Relaxed structures from a DFT study of interstitial H in amorphous In-Ga-Zn oxide (In:Ga:Zn = 2:1:2)

They can include metastable forms and reference structures, such as a clean host or a free molecule. Learned potentials proposed many of the starting structures, and made any amorphous part.

A periodic cell (Ga14HIn28O91Zn28, charge -1), relaxed in HSE06:
162
Lattice="12.817 0 0 0 12.817 0 0 0 12.817" pbc="T T T"
Zn 6.249 0.777 0.006
O 2.197 5.958 0.113
Ga 3.265 7.473 0.087
Zn 8.354 7.937 0.129
O 2.335 9 0.145
Ga 0.707 12.732 0.139
In 3.539 1.775 0.185
O 5.876 8.997 0.396
Zn 10.663 10.954 0.64
O 7.027 11.855 0.618
O 7.535 6.207 0.739
O 8.814 9.716 0.7
O 2.344 3.347 0.919
O 11.895 9.414 0.922
O 11.926 12.47 0.915
O 2.184 0.461 1.105
O 12.235 2.792 1.148
Zn 10.911 7.738 1.257
O 4.14 11.166 1.288
O 9.159 1.423 1.391
O 5.268 1.849 1.378
Zn 11.012 4.369 1.358
O 12.017 6.059 1.393
Zn 5.886 7.239 1.374
Ga 5.861 10.558 1.36
Zn 11.151 1.2 1.65
Zn 2.958 5.123 1.796
O 3.974 7.115 1.788
Zn 8.274 12.463 1.989
Ga 1.017 3.065 2.1
Ga 2.878 12.011 2.272
O 9.29 7.738 2.399
Zn 0.131 9.609 2.543
O 9.753 11.224 2.527
Ga 8.779 9.573 2.646
O 1.283 11.184 2.627
Ga 5.568 3.026 2.717
O 4.483 4.519 2.796
In 8.197 5.752 2.784
O 6.986 10.177 2.776
O 7.265 3.737 2.981
O 9.929 4.228 2.98
O 1.266 4.742 3.017
O 1.272 8.162 3.044
In 0.157 6.505 3.228
O 6.467 7.074 3.3
Zn 3.14 8.313 3.276
In 8.816 2.307 3.375
H 11.564 7.838 3.401
O 10.725 1.184 3.569
O 1.288 2.031 3.585
O 7.73 0.458 3.651
O 4.249 9.75 3.93
O 3.005 12.574 4.019
In 4.947 5.894 4.237
In 10.734 11.969 4.209
In 6.204 9.11 4.325
O 12.146 10.348 4.255
O 5.22 2.278 4.384
Zn 10.193 7.734 4.393
Ga 0.969 11.616 4.383
Zn 12.401 1.679 4.472
O 8.869 9.235 4.583
In 3.243 1.748 4.754
O 9.083 6.129 4.76
O 3.433 7.076 4.835
Zn 0.9 4.129 4.945
O 12.254 5.68 4.995
In 10.374 4.456 5.075
Ga 7.494 12.301 5.188
O 12.573 12.744 5.202
O 8.771 2.966 5.449
Zn 6.669 3.202 5.473
O 6.162 11.03 5.52
In 3.841 11.134 5.478
O 12.059 3.173 5.572
O 6.333 5.202 5.587
O 2.501 3.41 5.705
O 1.734 10.656 5.728
O 9.269 11.855 5.678
Zn 7.652 6.722 5.887
O 6.354 8.133 6.09
In 12.808 9.466 6.1
O 11.009 8.155 6.245
O 3.809 0.342 6.415
O 7.296 0.729 6.538
In 9.636 9.891 6.459
In 3.078 7.635 6.801
O 0.975 7.78 6.752
In 12.186 6.423 6.971
O 3.899 9.648 7.129
In 9.011 1.625 7.191
O 10.673 4.761 7.239
O 11.487 10.753 7.169
Zn 12.061 12.683 7.219
O 5.878 3.1 7.273
O 11.006 1.521 7.385
O 3.877 5.798 7.408
In 5.481 1.038 7.468
Ga 11.898 3.177 7.512
In 6.037 9.714 7.451
In 2.66 4.118 7.642
O 0.573 4.529 7.552
In 5.882 5.182 7.658
O 7.814 6.268 7.835
Zn 2.546 0.674 7.911
O 8.177 9.88 7.933
O 0.717 0.505 8.222
O 5.798 11.698 8.291
O 3.379 2.364 8.445
In 9.131 4.845 8.61
O 8.5 2.958 8.725
O 2.787 7.87 9.005
In 2.901 9.996 9.011
Zn 7.679 11.517 9.012
O 12.35 6.486 9.133
O 6.098 8.35 9.066
Zn 11.566 10.144 9.081
O 8.857 0.204 9.245
In 8.202 8.051 9.237
O 0.775 9.908 9.265
O 2.933 12.092 9.311
O 12.02 3.365 9.402
O 10.285 8.713 9.353
O 5.822 1.283 9.542
Ga 0.379 4.83 9.541
O 5.352 4.979 9.627
Zn 0.935 7.916 9.585
O 2.246 4.959 9.716
Zn 3.836 6.313 9.822
In 4.758 3.035 9.855
O 11.615 11.903 9.881
Zn 7.707 1.696 9.96
In 0.858 12.28 10.023
O 9.182 6.083 10.218
In 4.964 12.15 10.221
In 10.967 7.282 10.622
Ga 10.164 12.73 10.561
O 4.124 10.206 10.758
O 6.83 11.143 10.76
In 5.68 8.816 11.064
O 7.83 8.731 11.221
In 12.145 2.658 11.423
O 0.067 7.764 11.405
O 0.675 1.087 11.495
O 10.404 1.536 11.454
O 0.221 4.548 11.491
O 4.411 7.196 11.501
O 3.772 3.196 11.566
Zn 2.301 4.368 11.745
O 7.476 1.935 11.839
O 1.255 11.262 11.939
O 9.601 11.587 11.872
O 4.554 0.259 11.983
Zn 8.841 5.517 12.14
Ga 8.025 10.663 12.076
Zn 0.54 9.403 12.405
Zn 3.175 10.659 12.423
O 10.1 7.049 12.458
Ga 9.08 2.268 12.575
Zn 0.302 6.205 12.624
O 9.79 3.95 12.672
